Relaxed structures: R-3m NiBr2(0001) on P63/mmc CuScO2(10-10)

6 cells of NiBr2(0001) on 2 of CuScO2(10-10), with [1-100] along [1-210]; the film is strained by +4.1% and +1.8% in the plane and −3.3% along its normal. The learned potential PET-MAD placed the film on the substrate, for up to three pairs of terminations. DFT then relaxed up to 6 Å on each side of the interface, with the rest of the substrate held and the rest of the film rigid, and the same atoms of each slab alone.

The interface (36 Br, 28 Cu, 18 Ni, 56 O and 28 Sc atoms), relaxed in r2SCAN+rVV10:
166
Lattice="6.4243 0 0 0 11.3781 0 0 0 50.4" pbc="T T F"
O 1.606 1.024 7.433
O 4.818 1.024 7.433
O 1.598 4.655 7.442
O 4.81 4.655 7.442
Cu 1.605 2.839 7.474
Cu 4.817 2.839 7.474
Sc 3.211 0.205 8.307
Sc 6.424 0.205 8.307
Sc 3.204 5.48 8.309
Sc 6.416 5.48 8.309
O 1.606 6.707 9.163
O 4.818 6.707 9.163
O 1.609 10.358 9.164
O 4.822 10.358 9.164
Cu 1.608 8.532 9.305
Cu 4.82 8.532 9.305
O 0.001 1.018 10.168
O 3.213 1.018 10.168
Cu 0 2.844 10.172
Cu 3.212 2.844 10.172
O 3.21 4.671 10.171
O 6.422 4.671 10.171
Sc 1.604 5.744 11.042
Sc 4.816 5.744 11.042
Sc 1.607 11.324 11.041
Sc 4.819 11.324 11.041
Cu 0 8.534 11.947
Cu 3.212 8.534 11.947
O 3.211 6.718 11.978
O 6.423 6.718 11.978
O 0.001 10.351 11.977
O 3.213 10.351 11.977
O 1.606 1.02 12.88
O 4.818 1.02 12.88
Cu 1.606 2.845 12.88
Cu 4.818 2.845 12.88
O 1.606 4.669 12.88
O 4.818 4.669 12.88
Sc 0 0 13.807
Sc 3.212 0 13.807
Sc 0 5.689 13.807
Sc 3.212 5.689 13.807
O 1.606 6.709 14.734
O 4.818 6.709 14.734
Cu 1.606 8.534 14.734
Cu 4.818 8.534 14.734
O 1.606 10.358 14.734
O 4.818 10.358 14.734
O 0 1.02 15.662
O 3.212 1.02 15.662
Cu 0 2.845 15.662
Cu 3.212 2.845 15.662
O 0 4.669 15.662
O 3.212 4.669 15.662
Sc 1.606 0 16.589
Sc 4.818 0 16.589
Sc 1.606 5.689 16.589
Sc 4.818 5.689 16.589
O 0 6.709 17.516
O 3.212 6.709 17.516
Cu 0 8.534 17.516
Cu 3.212 8.534 17.516
O 0 10.358 17.516
O 3.212 10.358 17.516
O 1.606 1.02 18.443
O 4.818 1.02 18.443
Cu 1.606 2.845 18.443
Cu 4.818 2.845 18.443
O 1.606 4.669 18.443
O 4.818 4.669 18.443
Sc 0 0 19.37
Sc 3.212 0 19.37
Sc 0 5.689 19.37
Sc 3.212 5.689 19.37
O 1.606 6.709 20.298
O 4.818 6.709 20.298
Cu 1.606 8.534 20.298
Cu 4.818 8.534 20.298
O 1.606 10.358 20.298
O 4.818 10.358 20.298
O 0 1.03 21.206
O 3.212 1.029 21.206
Cu 0.001 2.843 21.233
Cu 3.212 2.843 21.237
O 0 4.657 21.205
O 3.212 4.657 21.204
Sc 1.604 0.053 22.142
Sc 4.819 0.053 22.142
Sc 1.605 5.633 22.141
Sc 4.819 5.633 22.141
O 0 6.703 23.027
O 3.212 6.708 23.015
Cu 0.001 8.531 23.05
Cu 3.211 8.531 23.034
O 0 10.359 23.026
O 3.212 10.354 23.014
Cu 1.62 2.841 23.877
Cu 4.802 2.841 23.88
O 1.613 1.026 24.013
O 4.809 1.025 24.013
O 1.613 4.656 24.01
O 4.81 4.657 24.01
Sc 6.423 5.844 24.885
Sc 3.211 5.876 24.871
Sc 3.211 11.183 24.871
Sc 6.423 11.213 24.886
O 1.597 6.717 25.706
O 4.825 6.717 25.707
Cu 1.602 8.528 25.658
Cu 4.817 8.528 25.668
O 1.597 10.339 25.705
O 4.824 10.339 25.706
Br 6.4 0.92 28.404
Br 3.186 2.823 28.402
Br 6.4 4.727 28.401
Br 3.19 6.621 28.498
Br 6.401 8.512 28.459
Br 3.189 10.402 28.5
Ni 2.117 0.917 29.828
Ni 5.329 2.823 29.8
Ni 2.117 4.729 29.828
Ni 5.321 6.624 29.839
Ni 5.322 10.399 29.84
Ni 2.105 8.511 29.869
Br 4.264 0.95 31.199
Br 1.041 2.823 31.18
Br 4.263 4.696 31.199
Br 1.033 6.598 31.22
Br 4.267 8.511 31.236
Br 1.034 10.425 31.22
Br 2.091 0.926 34.409
Br 5.304 2.823 34.409
Br 2.091 4.719 34.409
Br 5.304 6.615 34.409
Br 2.091 8.512 34.409
Br 5.304 10.408 34.409
Ni 4.233 0.926 35.781
Ni 1.021 2.823 35.781
Ni 4.233 4.719 35.781
Ni 1.021 6.615 35.781
Ni 4.233 8.512 35.781
Ni 1.021 10.408 35.781
Br 6.374 0.926 37.154
Br 3.162 2.823 37.154
Br 6.374 4.719 37.154
Br 3.162 6.615 37.154
Br 6.374 8.512 37.154
Br 3.162 10.408 37.154
Br 4.233 0.926 40.282
Br 1.021 2.823 40.282
Br 4.233 4.719 40.282
Br 1.021 6.615 40.282
Br 4.233 8.512 40.282
Br 1.021 10.408 40.282
Ni 6.374 0.926 41.654
Ni 3.162 2.823 41.654
Ni 6.374 4.719 41.654
Ni 3.162 6.615 41.654
Ni 6.374 8.512 41.654
Ni 3.162 10.408 41.654
Br 2.091 0.926 43.027
Br 5.304 2.823 43.027
Br 2.091 4.719 43.027
Br 5.304 6.615 43.027
Br 2.091 8.512 43.027
Br 5.304 10.408 43.027

The strained slab of R-3m NiBr2(0001) alone (36 Br and 18 Ni atoms), relaxed in r2SCAN+rVV10:
54
Lattice="6.4243 0 0 0 11.3781 0 0 0 28" pbc="T T F"
Br 6.395 0.926 6.754
Br 3.183 2.823 6.754
Br 6.395 4.719 6.754
Br 3.183 6.615 6.754
Br 6.395 8.512 6.754
Br 3.183 10.408 6.754
Ni 2.112 0.926 8.127
Ni 5.324 2.823 8.127
Ni 2.112 4.719 8.127
Ni 5.324 6.615 8.127
Ni 2.112 8.512 8.127
Ni 5.324 10.408 8.127
Br 4.254 0.926 9.499
Br 1.042 2.823 9.499
Br 4.254 4.719 9.499
Br 1.042 6.615 9.499
Br 4.254 8.512 9.499
Br 1.042 10.408 9.499
Br 2.112 0.926 12.627
Br 5.324 2.823 12.627
Br 2.112 4.719 12.627
Br 5.324 6.615 12.627
Br 2.112 8.512 12.627
Br 5.324 10.408 12.627
Ni 4.254 0.926 14
Ni 1.042 2.823 14
Ni 4.254 4.719 14
Ni 1.042 6.615 14
Ni 4.254 8.512 14
Ni 1.042 10.408 14
Br 6.395 0.926 15.373
Br 3.183 2.823 15.373
Br 6.395 4.719 15.373
Br 3.183 6.615 15.373
Br 6.395 8.512 15.373
Br 3.183 10.408 15.373
Br 4.254 0.926 18.5
Br 1.042 2.823 18.5
Br 4.254 4.719 18.5
Br 1.042 6.615 18.5
Br 4.254 8.512 18.5
Br 1.042 10.408 18.5
Ni 6.395 0.926 19.873
Ni 3.183 2.823 19.873
Ni 6.395 4.719 19.873
Ni 3.183 6.615 19.873
Ni 6.395 8.512 19.873
Ni 3.183 10.408 19.873
Br 2.112 0.926 21.246
Br 5.324 2.823 21.246
Br 2.112 4.719 21.246
Br 5.324 6.615 21.246
Br 2.112 8.512 21.246
Br 5.324 10.408 21.246
